Relaxed structures from a DFT study of Cu substituting for Si at the Σ13 (510)[001] symmetric tilt grain boundary in diamond-cubic Si

They can include metastable forms and reference structures, such as a clean host or a free molecule. Learned potentials proposed many of the starting structures, and made any amorphous part.

A periodic cell (CuSi231, net moment 1 μB), relaxed in r2SCAN:
232
Lattice="10.8885 0 0 5.4442 13.8801 0 0 0 31.4618" pbc="T T T"
Si 5.048 6.418 0.22
Si 10.492 6.419 0.222
Si 5.802 10.139 0.287
Si 11.247 10.139 0.284
Si 4.029 8.528 0.526
Si 9.472 8.53 0.519
Si 3.296 4.956 0.943
Si 8.74 4.956 0.945
Si 5.91 2.288 1.016
Si 11.354 2.288 1.015
Si 6.972 6.295 1.742
Si 12.417 6.294 1.744
Si 8.008 12.907 1.996
Si 13.453 12.908 1.994
Si 6.311 11.184 2.315
Si 11.759 11.185 2.311
Si 4.547 3.687 2.417
Si 9.993 3.687 2.419
Si 8.406 8.014 2.614
Si 13.852 8.008 2.625
Si 1.584 1.032 2.752
Si 7.031 1.032 2.753
Si 9.882 12.27 3.322
Si 15.324 12.273 3.325
Si 5.815 5.295 3.495
Si 11.261 5.295 3.496
Si 7.235 9.658 3.84
Si 12.683 9.662 3.839
Si 3.058 2.563 3.855
Si 8.504 2.564 3.858
Si 4.375 6.962 4.321
Si 9.821 6.975 4.3
Si 0.26 0.049 4.419
Si 5.706 0.047 4.417
Si 1.769 4.211 4.994
Si 7.213 4.215 4.991
Si 8.614 11.169 4.98
Si 14.055 11.173 4.986
Si 5.796 8.56 5.378
Si 11.242 8.564 5.371
Si 4.387 1.591 5.54
Si 9.83 1.593 5.548
Si 7.165 12.804 5.942
Si 3.087 5.87 5.997
Si 8.531 5.891 5.968
Si 12.601 12.805 5.951
Si 5.796 3.183 6.573
Si 11.243 3.186 6.582
Si 4.507 10.124 6.574
Si 9.95 10.121 6.573
Si 7.14 7.476 7.018
Si 12.586 7.482 7.011
Si 3.054 0.486 7.104
Si 8.493 0.489 7.113
Si 4.435 4.804 7.616
Si 9.88 4.841 7.577
Si 5.843 11.759 7.601
Si 11.272 11.761 7.61
Si 8.553 9.039 8.123
Si 13.996 9.04 8.121
Si 1.72 2.087 8.173
Si 7.152 2.098 8.169
Si 5.772 6.428 8.642
Si 11.221 6.446 8.635
Si 9.863 13.32 8.722
Si 15.328 13.317 8.709
Si 3.077 3.697 9.235
Si 8.515 3.748 9.167
Si 7.233 10.678 9.157
Si 12.673 10.679 9.154
Si 5.805 1.03 9.771
Si 11.253 1.042 9.769
Si 4.436 8.001 9.785
Si 9.877 8.011 9.796
Si 7.096 5.321 10.216
Si 12.558 5.337 10.196
Si 13.995 12.226 10.332
Si 8.521 12.237 10.359
Si 9.948 2.733 10.742
Si 5.891 9.634 10.747
Si 11.328 9.664 10.76
Si 4.472 2.622 10.867
Si 2.983 6.882 11.317
Si 8.419 6.882 11.321
Si 7.072 13.792 11.434
Si 12.612 13.838 11.373
Si 5.767 4.333 11.907
Si 11.227 4.383 11.876
Si 4.511 11.134 11.893
Si 9.992 11.226 11.915
Si 8.549 1.647 12.223
Si 3.035 1.513 12.385
Si 12.595 8.537 12.403
Si 7.166 8.552 12.41
Si 4.301 5.889 12.984
Si 9.744 5.906 12.985
Si 5.67 12.781 13.118
Si 11.205 12.947 13.063
Si 1.786 3.227 13.33
Si 7.261 3.211 13.341
Si 14.472 9.613 13.414
Si 9.047 9.669 13.409
Si 5.285 7.9 13.73
Si 10.719 7.92 13.732
Si 9.688 0.632 13.969
Cu 4.221 0.516 14.114
Si 3.17 4.626 14.708
Si 8.606 4.658 14.717
Si 6.033 1.862 14.78
Si 11.365 2.029 14.805
Si 12.199 12.32 15.177
Si 6.778 12.351 15.2
Si 8.523 10.703 15.439
Si 13.964 10.684 15.425
Si 7.822 0.505 15.519
Si 2.264 0.656 15.453
Si 5.828 7.458 15.947
Si 11.285 7.469 15.942
Si 5.072 3.682 15.967
Si 10.483 3.785 16.035
Si 6.83 5.337 16.236
Si 12.297 5.353 16.245
Si 7.586 8.931 16.655
Si 13.035 8.935 16.665
Si 4.986 11.611 16.73
Si 10.427 11.615 16.724
Si 3.907 7.592 17.466
Si 9.352 7.587 17.455
Si 2.869 0.997 17.689
Si 8.335 0.983 17.734
Si 4.574 2.694 18.025
Si 10.017 2.71 18.056
Si 6.339 10.201 18.132
Si 11.78 10.207 18.132
Si 2.475 5.872 18.338
Si 7.912 5.864 18.33
Si 9.292 12.867 18.449
Si 14.752 12.85 18.477
Si 1.011 1.621 19.049
Si 6.449 1.614 19.045
Si 5.069 8.594 19.212
Si 10.513 8.591 19.206
Si 3.655 4.225 19.551
Si 9.085 4.23 19.573
Si 7.831 11.326 19.565
Si 13.271 11.321 19.575
Si 6.509 6.912 20.019
Si 11.951 6.913 20.021
Si 10.617 13.839 20.129
Si 16.076 13.841 20.14
Si 2.285 2.716 20.708
Si 7.717 2.71 20.711
Si 9.117 9.673 20.704
Si 14.56 9.671 20.711
Si 5.092 5.319 21.091
Si 10.534 5.323 21.098
Si 6.505 12.293 21.259
Si 11.939 12.296 21.256
Si 3.732 1.079 21.673
Si 9.175 1.079 21.673
Si 7.802 7.995 21.686
Si 13.245 7.992 21.689
Si 6.379 3.759 22.299
Si 11.828 3.76 22.296
Si 5.092 10.701 22.291
Si 10.535 10.699 22.29
Si 3.745 6.396 22.731
Si 9.189 6.401 22.735
Si 7.838 13.393 22.828
Si 13.278 13.395 22.825
Si 5.059 2.119 23.337
Si 10.505 2.12 23.334
Si 6.451 9.048 23.291
Si 11.894 9.048 23.293
Si 2.338 4.837 23.847
Si 7.782 4.837 23.846
Si 9.174 11.788 23.887
Si 14.616 11.79 23.885
Si 5.115 7.441 24.35
Si 1.025 0.558 24.447
Si 6.469 0.559 24.448
Si 10.559 7.443 24.353
Si 3.66 3.197 24.886
Si 9.106 3.198 24.884
Si 7.814 10.136 24.887
Si 13.258 10.137 24.887
Si 6.454 5.878 25.508
Si 11.898 5.878 25.509
Si 5.08 12.844 25.49
Si 10.526 12.843 25.491
Si 3.78 8.542 25.918
Si 9.225 8.544 25.92
Si 2.371 1.637 26.088
Si 7.817 1.637 26.087
Si 5.002 4.243 26.475
Si 10.447 4.244 26.475
Si 6.396 11.165 26.47
Si 11.842 11.165 26.472
Si 7.907 6.997 27.042
Si 13.351 6.998 27.042
Si 3.79 0.044 27.159
Si 9.235 0.044 27.159
Si 6.374 2.731 27.622
Si 11.818 2.73 27.622
Si 5.108 9.513 27.605
Si 10.553 9.513 27.607
Si 7.797 12.244 27.967
Si 13.242 12.243 27.969
Si 3.732 5.341 28.136
Si 9.176 5.341 28.137
Si 6.581 7.979 28.708
Si 12.026 7.979 28.71
Si 5.205 1.081 28.846
Si 10.65 1.081 28.846
Si 9.063 10.634 29.044
Si 14.508 10.632 29.046
Si 1.857 4.252 29.148
Si 7.301 4.252 29.149
Si 5.604 5.974 29.466
Si 11.049 5.973 29.467
Si 6.639 13.24 29.721
Si 12.083 13.24 29.721
Si 7.702 9.231 30.446
Si 13.148 9.229 30.448
Si 4.873 11.899 30.52
Si 10.317 11.9 30.519
Si 4.14 1.591 30.942
Si 9.584 1.591 30.942
Si 2.364 3.2 31.175
Si 7.809 3.201 31.175
Si 8.563 13.36 31.243
Si 14.009 13.36 31.241
